Relaxed structures: R-3m Pt3Te4(0001) on Pm-3m CoGa(111)

1 cell of Pt3Te4(0001) on 1 of CoGa(111), with [11-20] along [10-1]; the film is strained by +0.3% and +0.3% in the plane and −0.2% along its normal. The learned potential PET-MAD placed the film on the substrate, for up to three pairs of terminations. DFT then relaxed up to 6 Å on each side of the interface, with the rest of the substrate held and the rest of the film rigid, and the same atoms of each slab alone.

The interface (8 Co, 8 Ga, 3 Pt and 4 Te atoms), relaxed in r2SCAN+rVV10:
23
Lattice="4.0104 0 0 -2.0052 3.4731 0 0 0 38.4" pbc="T T F"
Ga -2.004 3.471 7.685
Co 0 2.313 8.55
Ga 2.005 1.157 9.204
Co 2.004 3.472 10.169
Ga -0.001 2.315 10.928
Co 2.004 1.157 11.76
Ga 0 0 12.572
Co 0 2.315 13.377
Ga 2.005 1.158 14.195
Co 0.001 0 15.018
Ga 0.001 2.315 15.843
Co 2.008 1.157 16.627
Ga -2.003 3.472 17.471
Co 0.004 2.314 18.302
Ga 2.013 1.154 19.085
Co -1.981 3.462 19.862
Te -0.002 2.314 21.197
Pt 3.997 0.003 22.575
Pt 1.99 1.161 24.02
Te -0.014 2.318 25.22
Te 3.997 0.003 27.921
Pt 1.992 1.158 29.3
Te -0.014 2.317 30.697

The slab of Pm-3m CoGa(111) alone (8 Co and 8 Ga atoms), relaxed in r2SCAN+rVV10:
16
Lattice="4.0104 0 0 -2.0052 3.4731 0 0 0 25.6" pbc="T T F"
Ga -2.004 3.471 6.803
Co 0 2.313 7.668
Ga 2.005 1.157 8.322
Co 2.004 3.472 9.288
Ga -0.001 2.315 10.047
Co 2.004 1.157 10.878
Ga 0 0 11.691
Co 0 2.315 12.495
Ga 2.005 1.158 13.313
Co -2.004 3.473 14.112
Ga 0.001 2.315 14.978
Co 2.006 1.157 15.746
Ga 0.001 0 16.558
Co 0 2.316 17.418
Ga 2.006 1.158 18.36
Co 0 0.001 18.831

The strained slab of R-3m Pt3Te4(0001) alone (3 Pt and 4 Te atoms), relaxed in r2SCAN+rVV10:
7
Lattice="4.0104 0 0 -2.0052 3.4731 0 0 0 22.4" pbc="T T F"
Te -0.018 2.318 6.535
Pt 1.993 3.472 7.75
Pt 2.006 1.15 9.203
Te -0.005 2.31 10.427
Te 4.003 0 13.104
Pt 1.998 1.155 14.483
Te -0.007 2.314 15.88

The interface (8 Co, 8 Ga, 3 Pt and 4 Te atoms), relaxed in r2SCAN+rVV10:
23
Lattice="4.0104 0 0 -2.0052 3.4731 0 0 0 35.84" pbc="T T F"
Ga -2.004 3.471 6.514
Co 0 2.313 7.379
Ga 2.005 1.157 8.033
Co 2.004 3.472 8.999
Ga -0.001 2.315 9.757
Co 2.004 1.157 10.589
Ga 0 0 11.402
Co 0 2.315 12.206
Ga 2.005 1.158 13.024
Co 0.001 0 13.845
Ga 0.001 2.315 14.672
Co 2.006 1.158 15.458
Ga 0 0.001 16.3
Co 0 2.317 17.133
Ga 2.006 1.159 17.907
Co 4.007 0.001 18.702
Te 0.004 2.319 19.98
Pt 0.014 0.003 21.515
Te 2.022 1.159 22.87
Te 0.011 2.322 25.442
Pt 0.012 0.006 26.662
Pt 2.015 1.162 28.13
Te 0.01 2.32 29.327

The strained slab of R-3m Pt3Te4(0001) alone (3 Pt and 4 Te atoms), relaxed in r2SCAN+rVV10:
7
Lattice="4.0104 0 0 -2.0052 3.4731 0 0 0 22.4" pbc="T T F"
Te 0.003 2.315 6.565
Pt -2.001 3.472 7.95
Te 2.009 1.157 9.317
Te 0.012 2.324 11.994
Pt 0.014 0.009 13.214
Pt 2.017 1.164 14.682
Te 0.011 2.322 15.879

The interface (8 Co, 8 Ga, 3 Pt and 4 Te atoms), relaxed in r2SCAN+rVV10:
23
Lattice="4.0104 0 0 -2.0052 3.4731 0 0 0 38.4" pbc="T T F"
Co 2.001 1.157 7.607
Ga 2.003 3.472 8.068
Co -0.002 2.313 9.018
Ga 2.004 1.156 9.869
Co 2.005 3.472 10.676
Ga -0.001 2.315 11.443
Co 2.005 1.157 12.3
Ga 0 0 13.09
Co 0 2.315 13.909
Ga 2.006 1.158 14.727
Co 0.001 0 15.55
Ga 0.002 2.315 16.374
Co 2.008 1.157 17.158
Ga 0.001 0.001 18.051
Co -0.004 2.32 18.831
Ga 2.007 1.159 19.563
Te 0.007 2.312 21.374
Pt 2.015 1.152 22.589
Pt -2.003 3.472 24.054
Te 0.001 2.316 25.267
Te 2.006 1.157 27.982
Pt -2.001 3.471 29.361
Te 0.003 2.314 30.758

The slab of Pm-3m CoGa(111) alone (8 Co and 8 Ga atoms), relaxed in r2SCAN+rVV10:
16
Lattice="4.0104 0 0 -2.0052 3.4731 0 0 0 25.6" pbc="T T F"
Co 2.001 1.157 6.801
Ga 2.003 3.472 7.263
Co -0.002 2.313 8.212
Ga 2.004 1.156 9.063
Co 2.005 3.472 9.87
Ga -0.001 2.315 10.637
Co 2.005 1.157 11.494
Ga 0 0 12.284
Co 0 2.315 13.103
Ga 2.006 1.157 13.931
Co -2.004 3.473 14.732
Ga 0.002 2.314 15.566
Co 2.008 1.156 16.332
Ga -2.004 3.473 17.343
Co 0.002 2.314 17.925
Ga 2.011 1.155 18.858
